Relaxed structures from a DFT study of the reaction C5H4N* + H2 → pyridine + H* at a full inhibitor layer of pyridine (bound by pyridine → C5H4N* + ½ H2; 4.7 per nm²) on bare Cu(111)

They can include metastable forms and reference structures, such as a clean host or a free molecule. Learned potentials proposed many of the starting structures, and made any amorphous part.

A slab (C35Cu108H28N7), relaxed in r2SCAN+rVV10 with the first 54 atoms held:
178
Lattice="13.0813 0 0 -6.5407 11.3288 0 0 0 27.5" pbc="T T F"
Cu 2.907 0 6
Cu 7.267 0 6
Cu 11.628 0 6
Cu 0.727 1.259 6
Cu 5.087 1.259 6
Cu 9.448 1.259 6
Cu -1.454 2.518 6
Cu 2.907 2.518 6
Cu 7.267 2.518 6
Cu 0.727 3.776 6
Cu 5.087 3.776 6
Cu 9.448 3.776 6
Cu -1.454 5.035 6
Cu 2.907 5.035 6
Cu 7.267 5.035 6
Cu -3.634 6.294 6
Cu 0.727 6.294 6
Cu 5.087 6.294 6
Cu -1.454 7.553 6
Cu 2.907 7.553 6
Cu 7.267 7.553 6
Cu -3.634 8.811 6
Cu 0.727 8.811 6
Cu 5.087 8.811 6
Cu -5.814 10.07 6
Cu -1.453 10.07 6
Cu 2.907 10.07 6
Cu 1.454 0 8.055
Cu 5.814 0 8.055
Cu 10.174 0 8.055
Cu -0.727 1.259 8.055
Cu 3.634 1.259 8.055
Cu 7.994 1.259 8.055
Cu 1.454 2.518 8.055
Cu 5.814 2.518 8.055
Cu 10.174 2.518 8.055
Cu -0.727 3.776 8.055
Cu 3.634 3.776 8.055
Cu 7.994 3.776 8.055
Cu -2.907 5.035 8.055
Cu 1.454 5.035 8.055
Cu 5.814 5.035 8.055
Cu -0.727 6.294 8.055
Cu 3.634 6.294 8.055
Cu 7.994 6.294 8.055
Cu -2.907 7.553 8.055
Cu 1.454 7.553 8.055
Cu 5.814 7.553 8.055
Cu -5.087 8.811 8.055
Cu -0.727 8.811 8.055
Cu 3.634 8.811 8.055
Cu -2.907 10.07 8.055
Cu 1.454 10.07 8.055
Cu 5.814 10.07 8.055
Cu 2.175 1.247 10.049
Cu 0.002 0.019 10.099
Cu 8.707 0.008 10.137
Cu 6.545 1.238 10.052
Cu 10.9 1.241 10.14
Cu 4.364 2.489 10.149
Cu 8.742 2.498 10.105
Cu 2.184 3.761 10.138
Cu 6.523 3.775 10.132
Cu 10.898 3.772 10.053
Cu 0.002 5.01 10.102
Cu 4.359 5 10.091
Cu 8.712 5.01 10.139
Cu -2.213 6.306 10.107
Cu 2.16 6.277 10.072
Cu 8.699 7.527 10.05
Cu -0.016 7.559 10.099
Cu 4.377 7.553 10.095
Cu -2.174 8.786 10.129
Cu 2.16 8.807 10.075
Cu 6.531 8.789 10.14
Cu -4.394 10.051 10.074
Cu 4.385 10.06 10.104
Cu -2.165 11.309 10.091
Cu -0.005 2.513 10.16
Cu 6.519 6.264 10.153
Cu -0.015 10.05 10.152
Cu 7.295 2.478 12.042
Cu 2.889 7.562 12.04
Cu -3.643 11.272 12.034
Cu 2.93 2.404 12.141
Cu -1.481 5.07 12.056
Cu 2.887 5.097 12.127
Cu 0.697 6.311 12.101
Cu -3.694 8.801 12.06
Cu 2.936 10.044 12.07
Cu -5.807 10.102 12.14
Cu 11.693 0.037 12.165
Cu 9.411 1.138 12.22
Cu 5.154 1.208 12.156
Cu 0.795 1.274 12.194
Cu -1.46 2.59 12.16
Cu 5.083 3.658 12.23
Cu 9.509 3.772 12.167
Cu 0.699 3.885 12.228
Cu 7.256 4.904 12.216
Cu 5.027 6.259 12.16
Cu 9.413 6.336 12.164
Cu -1.482 7.492 12.245
Cu 7.278 7.538 12.163
Cu 5.074 8.725 12.214
Cu 0.809 8.839 12.178
Cu -1.563 9.96 12.196
Cu 0.695 11.327 12.202
C 6.066 0.348 13.848
C 1.809 2.113 13.823
C 10.414 2.917 13.822
C 4.05 5.518 13.792
C 8.062 6.819 13.844
C 5.627 10.696 13.931
C -0.647 7.515 14.012
N 9.763 1.738 14.084
N 1.189 3.312 14.075
N 4.597 4.291 14.074
N 7.689 5.517 14.073
N 0.474 8.295 14.059
N 5.476 9.343 14.072
N -1.333 10.632 14.062
H 3.109 7.244 14.644
H 2.751 0.414 14.736
H -1.648 4.568 14.715
H 7.196 1.883 14.819
H -4.351 8.629 14.775
C 2.262 1.363 14.923
C 10.892 3.654 14.916
C 3.556 6.282 14.864
C 8.463 7.591 14.948
C 6.525 1.048 14.977
H -0.549 1.197 14.994
C 12.417 0.123 15.085
H 1.962 9.229 15.13
H -2.06 6.449 15.229
C -1.142 7.023 15.233
C 1.088 8.586 15.21
C 9.602 1.292 15.327
C 1.018 3.762 15.317
C 4.667 3.843 15.328
C 7.744 4.984 15.293
H 5.526 7.667 15.265
C 5.604 8.747 15.26
H -2.438 9.464 15.34
C -1.75 10.3 15.282
H 9.117 0.327 15.429
H 7.471 3.938 15.373
H 0.553 4.738 15.416
H 5.068 2.847 15.456
C 2.064 1.813 16.219
C 10.684 3.222 16.218
C 3.664 5.837 16.172
C 8.482 7.053 16.226
C 6.133 0.683 16.257
C 5.958 10.846 16.329
C 10.023 2.018 16.434
C 1.424 3.03 16.426
C 4.24 4.595 16.412
C 8.128 5.72 16.406
C -0.503 7.304 16.431
C 0.641 8.099 16.427
C 5.83 9.465 16.423
C -1.305 10.962 16.419
H 3.296 6.448 16.99
H 2.41 1.22 17.061
H 6.514 1.222 17.12
H -2.036 3.813 17.055
H -4.307 7.665 17.074
H 12.673 0.119 17.216
H 1.161 8.358 17.341
H 9.862 1.626 17.431
H 1.264 3.428 17.421
H 4.331 4.192 17.413
H 8.147 5.251 17.382
H -0.902 6.922 17.367
H 5.918 8.943 17.369
H -1.646 10.647 17.398

A slab (C35Cu108H30N7), relaxed in r2SCAN+rVV10 with the first 54 atoms held:
180
Lattice="13.0813 0 0 -6.5407 11.3288 0 0 0 27.5" pbc="T T F"
Cu 2.907 0 6
Cu 7.267 0 6
Cu 11.628 0 6
Cu 0.727 1.259 6
Cu 5.087 1.259 6
Cu 9.448 1.259 6
Cu -1.454 2.518 6
Cu 2.907 2.518 6
Cu 7.267 2.518 6
Cu 0.727 3.776 6
Cu 5.087 3.776 6
Cu 9.448 3.776 6
Cu -1.454 5.035 6
Cu 2.907 5.035 6
Cu 7.267 5.035 6
Cu -3.634 6.294 6
Cu 0.727 6.294 6
Cu 5.087 6.294 6
Cu -1.454 7.553 6
Cu 2.907 7.553 6
Cu 7.267 7.553 6
Cu -3.634 8.811 6
Cu 0.727 8.811 6
Cu 5.087 8.811 6
Cu -5.814 10.07 6
Cu -1.453 10.07 6
Cu 2.907 10.07 6
Cu 1.454 0 8.055
Cu 5.814 0 8.055
Cu 10.174 0 8.055
Cu -0.727 1.259 8.055
Cu 3.634 1.259 8.055
Cu 7.994 1.259 8.055
Cu 1.454 2.518 8.055
Cu 5.814 2.518 8.055
Cu 10.174 2.518 8.055
Cu -0.727 3.776 8.055
Cu 3.634 3.776 8.055
Cu 7.994 3.776 8.055
Cu -2.907 5.035 8.055
Cu 1.454 5.035 8.055
Cu 5.814 5.035 8.055
Cu -0.727 6.294 8.055
Cu 3.634 6.294 8.055
Cu 7.994 6.294 8.055
Cu -2.907 7.553 8.055
Cu 1.454 7.553 8.055
Cu 5.814 7.553 8.055
Cu -5.087 8.811 8.055
Cu -0.727 8.811 8.055
Cu 3.634 8.811 8.055
Cu -2.907 10.07 8.055
Cu 1.454 10.07 8.055
Cu 5.814 10.07 8.055
Cu 6.54 1.239 10.046
Cu 0.003 0.014 10.106
Cu 8.708 0.007 10.137
Cu 2.17 1.246 10.053
Cu 10.901 1.238 10.146
Cu 4.352 2.489 10.147
Cu 8.739 2.495 10.098
Cu 2.178 3.761 10.137
Cu 6.514 3.772 10.122
Cu 10.898 3.772 10.052
Cu 0.003 5.013 10.1
Cu 4.356 5.003 10.09
Cu 8.707 5.01 10.13
Cu -2.208 6.311 10.116
Cu 2.16 6.28 10.075
Cu 8.704 7.529 10.051
Cu -0.012 7.56 10.102
Cu 4.38 7.556 10.092
Cu -2.165 8.784 10.143
Cu 2.168 8.809 10.066
Cu 6.542 8.779 10.147
Cu -4.386 10.05 10.069
Cu -0.016 10.056 10.145
Cu 4.396 10.058 10.105
Cu -2.168 11.306 10.093
Cu -0.011 2.512 10.168
Cu 6.521 6.268 10.157
Cu 7.282 2.48 12.03
Cu 2.901 7.567 12.038
Cu -3.644 11.274 12.037
Cu 5.141 1.213 12.145
Cu 2.904 2.408 12.148
Cu 9.489 3.771 12.14
Cu -1.481 5.069 12.051
Cu 2.873 5.102 12.12
Cu 0.696 6.316 12.112
Cu -3.676 8.801 12.06
Cu 0.824 8.861 12.142
Cu 2.96 10.046 12.063
Cu -5.788 10.081 12.134
Cu 7.232 0.011 12.194
Cu 11.7 0.034 12.181
Cu 9.407 1.135 12.221
Cu 0.783 1.266 12.204
Cu -1.48 2.592 12.175
Cu 5.049 3.659 12.222
Cu 0.681 3.886 12.227
Cu 7.212 4.898 12.199
Cu -3.653 6.325 12.159
Cu 5.029 6.266 12.156
Cu 7.318 7.511 12.2
Cu 5.114 8.721 12.219
Cu -1.554 9.966 12.218
Cu -1.455 7.494 12.296
C 6.051 0.407 13.836
C 1.826 2.176 13.841
C 10.331 2.95 13.815
C 4.079 5.572 13.788
C 8.292 6.588 13.836
C -0.533 7.551 14.043
N 0.558 8.374 14.028
C 5.548 10.701 13.967
N 9.713 1.758 14.085
N 1.108 3.319 14.086
N 4.499 4.292 14.05
N 7.595 5.432 14.08
N 5.495 9.339 14.086
N -1.302 10.66 14.086
H -4.823 10.032 14.628
H -1.862 4.68 14.689
H 3.221 7.335 14.651
H 2.871 0.553 14.768
H 7.125 2.016 14.751
H -3.693 8.172 14.75
C 6.493 1.157 14.939
C 2.266 1.431 14.946
C 10.723 3.744 14.904
C 3.568 6.33 14.858
C 8.806 7.282 14.941
H 2.059 9.392 14.996
C 12.254 0.128 15.137
H 12.323 1.207 15.059
C 1.212 8.724 15.139
C 9.512 1.344 15.333
C 0.819 3.708 15.327
C 4.417 3.782 15.281
C 7.413 4.978 15.317
C -0.94 7.067 15.3
H 5.65 7.65 15.257
C 5.633 8.734 15.27
C -1.685 10.346 15.321
H 9.05 0.37 15.445
H 4.721 2.75 15.389
H 6.882 4.04 15.411
H 0.294 4.653 15.423
H -1.825 6.45 15.362
H -2.338 9.487 15.418
H -4.919 9.989 15.369
C 3.538 5.824 16.146
C 6.131 0.813 16.233
C 1.922 1.798 16.238
C 10.475 3.343 16.209
C 8.585 6.839 16.237
C 9.86 2.117 16.434
C 1.18 2.956 16.437
C 3.976 4.522 16.365
C 7.87 5.664 16.435
C 0.84 8.259 16.388
C 5.768 10.841 16.377
C -1.257 11.058 16.434
C -0.262 7.412 16.462
C 5.739 9.451 16.451
H 10.764 3.978 17.042
H 3.163 6.43 16.964
H 2.245 1.193 17.08
H 6.495 1.395 17.075
H -4.107 7.4 17.082
H 12.399 0.112 17.278
H 3.948 4.07 17.349
H 1.395 8.562 17.268
H 9.665 1.75 17.434
H 0.908 3.296 17.43
H 7.684 5.266 17.425
H -0.6 7.033 17.423
H 5.817 8.926 17.395
H -1.575 10.756 17.425

A slab (C35Cu108H30N7), relaxed in r2SCAN+rVV10 with the first 54 atoms held:
180
Lattice="13.0813 0 0 -6.5407 11.3288 0 0 0 27.5" pbc="T T F"
Cu 2.907 0 6
Cu 7.267 0 6
Cu 11.628 0 6
Cu 0.727 1.259 6
Cu 5.087 1.259 6
Cu 9.448 1.259 6
Cu -1.454 2.518 6
Cu 2.907 2.518 6
Cu 7.267 2.518 6
Cu 0.727 3.776 6
Cu 5.087 3.776 6
Cu 9.448 3.776 6
Cu -1.454 5.035 6
Cu 2.907 5.035 6
Cu 7.267 5.035 6
Cu -3.634 6.294 6
Cu 0.727 6.294 6
Cu 5.087 6.294 6
Cu -1.454 7.553 6
Cu 2.907 7.553 6
Cu 7.267 7.553 6
Cu -3.634 8.811 6
Cu 0.727 8.811 6
Cu 5.087 8.811 6
Cu -5.814 10.07 6
Cu -1.453 10.07 6
Cu 2.907 10.07 6
Cu 1.454 0 8.055
Cu 5.814 0 8.055
Cu 10.174 0 8.055
Cu -0.727 1.259 8.055
Cu 3.634 1.259 8.055
Cu 7.994 1.259 8.055
Cu 1.454 2.518 8.055
Cu 5.814 2.518 8.055
Cu 10.174 2.518 8.055
Cu -0.727 3.776 8.055
Cu 3.634 3.776 8.055
Cu 7.994 3.776 8.055
Cu -2.907 5.035 8.055
Cu 1.454 5.035 8.055
Cu 5.814 5.035 8.055
Cu -0.727 6.294 8.055
Cu 3.634 6.294 8.055
Cu 7.994 6.294 8.055
Cu -2.907 7.553 8.055
Cu 1.454 7.553 8.055
Cu 5.814 7.553 8.055
Cu -5.087 8.811 8.055
Cu -0.727 8.811 8.055
Cu 3.634 8.811 8.055
Cu -2.907 10.07 8.055
Cu 1.454 10.07 8.055
Cu 5.814 10.07 8.055
Cu 6.54 1.238 10.046
Cu 0.003 0.014 10.107
Cu 8.708 0.007 10.136
Cu 2.17 1.247 10.053
Cu 10.902 1.238 10.146
Cu 4.353 2.489 10.147
Cu 8.739 2.495 10.098
Cu 2.178 3.761 10.137
Cu 6.514 3.772 10.123
Cu 10.898 3.772 10.053
Cu 0.003 5.013 10.099
Cu 4.356 5.003 10.09
Cu 8.707 5.01 10.13
Cu -2.209 6.31 10.115
Cu 2.16 6.28 10.074
Cu 8.705 7.529 10.052
Cu -0.011 7.56 10.101
Cu 4.38 7.556 10.091
Cu -2.165 8.785 10.143
Cu 2.168 8.809 10.069
Cu 6.543 8.779 10.146
Cu -4.386 10.05 10.068
Cu -0.015 10.054 10.147
Cu 4.396 10.058 10.106
Cu -2.167 11.306 10.092
Cu -0.01 2.513 10.168
Cu 6.522 6.268 10.157
Cu 7.282 2.481 12.03
Cu 2.9 7.567 12.039
Cu -3.644 11.275 12.036
Cu 5.141 1.214 12.144
Cu 2.904 2.41 12.149
Cu 9.489 3.769 12.141
Cu -1.48 5.068 12.051
Cu 2.874 5.102 12.12
Cu 0.697 6.316 12.111
Cu -3.675 8.802 12.059
Cu 2.959 10.045 12.065
Cu -5.787 10.081 12.132
Cu 7.232 0.01 12.192
Cu 11.699 0.032 12.183
Cu 9.408 1.134 12.219
Cu 0.783 1.267 12.205
Cu -1.48 2.591 12.175
Cu 5.049 3.66 12.224
Cu 0.681 3.886 12.226
Cu 7.212 4.899 12.199
Cu -3.653 6.325 12.162
Cu 5.03 6.266 12.154
Cu 7.32 7.511 12.2
Cu 5.115 8.72 12.217
Cu 0.824 8.86 12.152
Cu -1.554 9.967 12.222
Cu -1.454 7.496 12.286
C 6.054 0.411 13.834
C 1.827 2.18 13.842
C 10.325 2.946 13.815
C 4.082 5.58 13.787
C 8.303 6.579 13.84
C -0.545 7.547 14.037
N 0.548 8.368 14.039
C 5.553 10.697 13.967
N 9.714 1.751 14.085
N 1.109 3.323 14.086
N 4.494 4.298 14.051
N 7.595 5.43 14.081
N 5.503 9.334 14.082
N -1.302 10.667 14.09
H 3.231 7.349 14.646
H -4.807 10.027 14.575
H 7.134 2.022 14.74
H -1.873 4.678 14.689
H 2.869 0.556 14.771
H -3.681 8.159 14.758
C 6.499 1.165 14.933
C 2.263 1.434 14.947
C 10.717 3.739 14.904
C 3.571 6.341 14.854
C 8.811 7.273 14.948
H 2.038 9.374 15.037
C 12.266 0.12 15.138
H 12.329 1.199 15.063
H 5.673 7.642 15.245
C 1.187 8.708 15.162
C 9.522 1.332 15.332
C 0.815 3.711 15.326
C 4.404 3.788 15.282
C 7.398 4.981 15.317
H -1.856 6.439 15.329
C -0.969 7.056 15.284
C 5.656 8.725 15.263
H -4.912 9.983 15.316
C -1.684 10.361 15.327
H 9.067 0.353 15.444
H 4.703 2.755 15.392
H 6.857 4.049 15.41
H 0.289 4.655 15.422
H -2.34 9.505 15.429
C 3.531 5.836 16.141
C 6.138 0.829 16.229
C 1.915 1.8 16.238
C 10.478 3.333 16.209
C 8.575 6.836 16.242
C 9.871 2.103 16.434
C 1.171 2.957 16.437
C 3.959 4.53 16.363
C 7.852 5.666 16.438
C 0.795 8.239 16.403
C 5.777 9.438 16.444
C 5.797 10.829 16.376
C -1.253 11.077 16.436
C -0.309 7.393 16.457
H 10.767 3.967 17.042
H 3.153 6.444 16.957
H 2.234 1.194 17.081
H 6.506 1.413 17.068
H -4.122 7.398 17.089
H 12.435 0.097 17.278
H 3.923 4.078 17.346
H 1.333 8.539 17.295
H 9.686 1.732 17.435
H 0.893 3.294 17.428
H 7.652 5.273 17.427
H -0.661 7.009 17.411
H 5.875 8.91 17.385
H -1.572 10.783 17.428

A slab (C35Cu108H28N7), relaxed in r2SCAN+rVV10 with the first 54 atoms held:
178
Lattice="13.0813 0 0 -6.5407 11.3288 0 0 0 27.5" pbc="T T F"
Cu 2.907 0 6
Cu 7.267 0 6
Cu 11.628 0 6
Cu 0.727 1.259 6
Cu 5.087 1.259 6
Cu 9.448 1.259 6
Cu -1.454 2.518 6
Cu 2.907 2.518 6
Cu 7.267 2.518 6
Cu 0.727 3.776 6
Cu 5.087 3.776 6
Cu 9.448 3.776 6
Cu -1.454 5.035 6
Cu 2.907 5.035 6
Cu 7.267 5.035 6
Cu -3.634 6.294 6
Cu 0.727 6.294 6
Cu 5.087 6.294 6
Cu -1.454 7.553 6
Cu 2.907 7.553 6
Cu 7.267 7.553 6
Cu -3.634 8.811 6
Cu 0.727 8.811 6
Cu 5.087 8.811 6
Cu -5.814 10.07 6
Cu -1.453 10.07 6
Cu 2.907 10.07 6
Cu 1.454 0 8.055
Cu 5.814 0 8.055
Cu 10.174 0 8.055
Cu -0.727 1.259 8.055
Cu 3.634 1.259 8.055
Cu 7.994 1.259 8.055
Cu 1.454 2.518 8.055
Cu 5.814 2.518 8.055
Cu 10.174 2.518 8.055
Cu -0.727 3.776 8.055
Cu 3.634 3.776 8.055
Cu 7.994 3.776 8.055
Cu -2.907 5.035 8.055
Cu 1.454 5.035 8.055
Cu 5.814 5.035 8.055
Cu -0.727 6.294 8.055
Cu 3.634 6.294 8.055
Cu 7.994 6.294 8.055
Cu -2.907 7.553 8.055
Cu 1.454 7.553 8.055
Cu 5.814 7.553 8.055
Cu -5.087 8.811 8.055
Cu -0.727 8.811 8.055
Cu 3.634 8.811 8.055
Cu -2.907 10.07 8.055
Cu 1.454 10.07 8.055
Cu 5.814 10.07 8.055
Cu 2.176 1.248 10.048
Cu 0.003 0.019 10.097
Cu 8.707 0.007 10.136
Cu 6.545 1.238 10.053
Cu 10.901 1.24 10.14
Cu 4.366 2.49 10.148
Cu 8.743 2.497 10.104
Cu 2.184 3.761 10.137
Cu 6.524 3.775 10.133
Cu 10.899 3.771 10.054
Cu 0.002 5.01 10.102
Cu 4.36 4.999 10.091
Cu 8.713 5.01 10.14
Cu -2.212 6.306 10.106
Cu 2.16 6.276 10.072
Cu 8.699 7.527 10.051
Cu -0.016 7.559 10.099
Cu 4.377 7.553 10.095
Cu -2.175 8.786 10.128
Cu 2.16 8.806 10.075
Cu 6.532 8.79 10.141
Cu -4.394 10.05 10.075
Cu 4.386 10.06 10.104
Cu -2.164 11.309 10.091
Cu -0.005 2.513 10.159
Cu 6.519 6.264 10.153
Cu -0.015 10.05 10.153
Cu 7.298 2.478 12.043
Cu 2.889 7.561 12.04
Cu -3.641 11.273 12.033
Cu 2.934 2.406 12.138
Cu -1.482 5.071 12.056
Cu 2.887 5.095 12.125
Cu 0.697 6.31 12.101
Cu -3.695 8.801 12.06
Cu 2.937 10.043 12.069
Cu -5.807 10.105 12.142
Cu 11.698 0.039 12.164
Cu 9.413 1.136 12.218
Cu 5.156 1.209 12.157
Cu 0.799 1.277 12.191
Cu -1.46 2.589 12.16
Cu 5.089 3.659 12.23
Cu 9.51 3.771 12.17
Cu 0.696 3.885 12.23
Cu 7.26 4.907 12.219
Cu 5.026 6.258 12.161
Cu 9.414 6.337 12.162
Cu -1.482 7.492 12.244
Cu 7.275 7.539 12.162
Cu 5.072 8.726 12.214
Cu 0.809 8.839 12.178
Cu -1.563 9.96 12.195
Cu 0.696 11.327 12.202
C 6.066 0.344 13.849
C 1.818 2.117 13.821
C 10.408 2.917 13.823
C 4.042 5.508 13.791
C 8.047 6.832 13.848
C 5.639 10.695 13.928
C -0.646 7.512 14.011
N 9.765 1.733 14.082
N 1.186 3.308 14.076
N 4.609 4.29 14.075
N 7.695 5.525 14.075
N 0.475 8.292 14.059
N 5.469 9.345 14.074
N -1.334 10.628 14.061
H 3.077 7.222 14.64
H 2.786 0.429 14.727
H -1.656 4.567 14.72
H 7.202 1.872 14.824
H -4.386 8.65 14.78
C 2.287 1.372 14.917
C 10.89 3.649 14.919
C 3.541 6.268 14.862
C 6.529 1.038 14.979
H -0.515 1.194 14.986
C 8.445 7.607 14.951
C 12.439 0.123 15.08
H 1.964 9.222 15.131
H -2.061 6.447 15.226
C -1.142 7.019 15.231
C 1.089 8.58 15.21
C 9.613 1.279 15.323
C 1.018 3.756 15.32
C 4.697 3.852 15.332
C 7.767 4.988 15.293
H 5.49 7.673 15.273
C 5.583 8.751 15.265
H -2.437 9.457 15.338
C -1.748 10.293 15.281
H 9.133 0.31 15.421
H 7.512 3.937 15.371
H 0.543 4.727 15.422
H 5.118 2.864 15.463
C 2.095 1.821 16.215
C 10.693 3.207 16.22
C 3.661 5.831 16.171
C 8.48 7.065 16.228
C 6.139 0.67 16.259
C 5.967 10.849 16.327
C 10.039 1.999 16.432
C 1.442 3.03 16.426
C 4.261 4.601 16.414
C 8.147 5.726 16.406
C -0.502 7.298 16.43
C 0.643 8.092 16.426
C 5.817 9.47 16.426
C -1.301 10.95 16.419
H 3.285 6.439 16.988
H 2.458 1.235 17.054
H 6.522 1.206 17.122
H -2.025 3.794 17.058
H -4.313 7.679 17.076
H 12.69 0.123 17.211
H 1.164 8.348 17.34
H 9.887 1.599 17.427
H 1.285 3.426 17.422
H 4.365 4.204 17.417
H 8.181 5.254 17.38
H -0.902 6.916 17.365
H 5.893 8.951 17.374
H -1.639 10.632 17.397

A slab (C30Cu108H25N6), relaxed in r2SCAN+rVV10 with the first 54 atoms held:
169
Lattice="13.0813 0 0 -6.5407 11.3288 0 0 0 27.5" pbc="T T F"
Cu 2.907 0 6
Cu 7.267 0 6
Cu 11.628 0 6
Cu 0.727 1.259 6
Cu 5.087 1.259 6
Cu 9.448 1.259 6
Cu -1.454 2.518 6
Cu 2.907 2.518 6
Cu 7.267 2.518 6
Cu 0.727 3.776 6
Cu 5.087 3.776 6
Cu 9.448 3.776 6
Cu -1.454 5.035 6
Cu 2.907 5.035 6
Cu 7.267 5.035 6
Cu -3.634 6.294 6
Cu 0.727 6.294 6
Cu 5.087 6.294 6
Cu -1.454 7.553 6
Cu 2.907 7.553 6
Cu 7.267 7.553 6
Cu -3.634 8.811 6
Cu 0.727 8.811 6
Cu 5.087 8.811 6
Cu -5.814 10.07 6
Cu -1.453 10.07 6
Cu 2.907 10.07 6
Cu 1.454 0 8.055
Cu 5.814 0 8.055
Cu 10.174 0 8.055
Cu -0.727 1.259 8.055
Cu 3.634 1.259 8.055
Cu 7.994 1.259 8.055
Cu 1.454 2.518 8.055
Cu 5.814 2.518 8.055
Cu 10.174 2.518 8.055
Cu -0.727 3.776 8.055
Cu 3.634 3.776 8.055
Cu 7.994 3.776 8.055
Cu -2.907 5.035 8.055
Cu 1.454 5.035 8.055
Cu 5.814 5.035 8.055
Cu -0.727 6.294 8.055
Cu 3.634 6.294 8.055
Cu 7.994 6.294 8.055
Cu -2.907 7.553 8.055
Cu 1.454 7.553 8.055
Cu 5.814 7.553 8.055
Cu -5.087 8.811 8.055
Cu -0.727 8.811 8.055
Cu 3.634 8.811 8.055
Cu -2.907 10.07 8.055
Cu 1.454 10.07 8.055
Cu 5.814 10.07 8.055
Cu 8.713 0.009 10.139
Cu 2.182 1.233 10.069
Cu 6.543 1.23 10.054
Cu 10.903 1.241 10.145
Cu -0.029 2.516 10.087
Cu 4.377 2.488 10.11
Cu 8.745 2.499 10.113
Cu 2.192 3.773 10.082
Cu 6.524 3.769 10.123
Cu 10.89 3.777 10.061
Cu -0.016 5.033 10.072
Cu 4.364 5.008 10.105
Cu 8.711 5.015 10.148
Cu -2.218 6.303 10.129
Cu 2.168 6.28 10.076
Cu 8.706 7.543 10.075
Cu -0.013 7.554 10.112
Cu 4.387 7.553 10.115
Cu 2.162 8.803 10.08
Cu -4.386 10.055 10.069
Cu 4.381 10.054 10.104
Cu -6.534 11.317 10.078
Cu -2.179 11.295 10.105
Cu 6.517 6.271 10.16
Cu -2.181 8.787 10.15
Cu 6.548 8.802 10.184
Cu -0.012 10.048 10.152
Cu 7.296 2.463 12.044
Cu 2.872 0.024 12.128
Cu 5.126 1.216 12.13
Cu 0.734 1.343 12.075
Cu 2.884 2.481 12.078
Cu 0.741 3.792 12.105
Cu 2.856 5.044 12.126
Cu -1.446 5.056 12.076
Cu 0.705 6.253 12.113
Cu 2.884 7.536 12.051
Cu -3.7 8.842 12.109
Cu 2.933 10.032 12.071
Cu 7.267 0.006 12.196
Cu 11.703 0.014 12.152
Cu 9.455 1.143 12.223
Cu -1.418 2.596 12.169
Cu 5.072 3.645 12.195
Cu 9.528 3.772 12.188
Cu 7.242 4.883 12.191
Cu 5.013 6.247 12.214
Cu 9.41 6.347 12.199
Cu -1.478 7.49 12.248
Cu 7.28 7.514 12.184
Cu 5.064 8.717 12.239
Cu 0.807 8.816 12.179
Cu -1.531 9.987 12.197
Cu -5.801 10.157 12.241
H -4.307 10.096 13.124
C 6.202 0.368 13.848
C 10.467 2.949 13.838
C 4.12 5.493 13.835
C 8.082 6.705 13.863
C 5.897 10.632 13.866
N 4.442 4.17 14.014
C -0.706 7.597 14.035
N -1.319 10.76 14.035
N 9.877 1.736 14.079
N 7.558 5.452 14.057
N 0.428 8.353 14.064
N 5.468 9.352 14.101
H 3.093 7.161 14.715
H 0.144 1.081 14.782
H 7.393 1.855 14.829
H -1.582 4.593 14.756
C -2.091 3.654 14.937
C 3.385 6.126 14.857
H -4.255 8.445 14.869
C 12.875 0.069 14.961
C 6.628 1.102 14.969
C 8.438 7.443 15.004
H 4.289 2.436 15.117
C 4.043 3.491 15.098
H 1.923 9.3 15.113
C 1.033 8.683 15.21
C -1.882 10.562 15.228
C 9.809 1.222 15.307
H 6.971 3.938 15.316
C 7.402 4.932 15.272
H -2.134 6.57 15.268
C -1.222 7.153 15.264
C 5.485 8.827 15.328
H -2.673 9.821 15.264
H 9.359 0.237 15.388
H 5.183 7.789 15.412
C 3.005 5.443 16
C 3.335 4.095 16.123
C 6.091 0.862 16.224
C 10.879 3.147 16.224
C 6.313 10.872 16.243
C 8.274 6.912 16.276
C 10.278 1.907 16.418
C 7.752 5.631 16.42
C 0.553 8.266 16.439
C 5.885 9.561 16.434
C -1.467 11.248 16.359
C -0.6 7.483 16.459
H 2.426 5.945 16.768
H 3.027 3.511 16.982
H 0.094 0.145 17.087
H 6.444 1.419 17.086
H -1.807 3.705 17.066
H 8.548 7.495 17.149
H 1.061 8.559 17.349
H -1.928 11.042 17.317
H 10.197 1.46 17.401
H 7.61 5.178 17.393
H -1.015 7.144 17.403
H 5.877 9.102 17.415
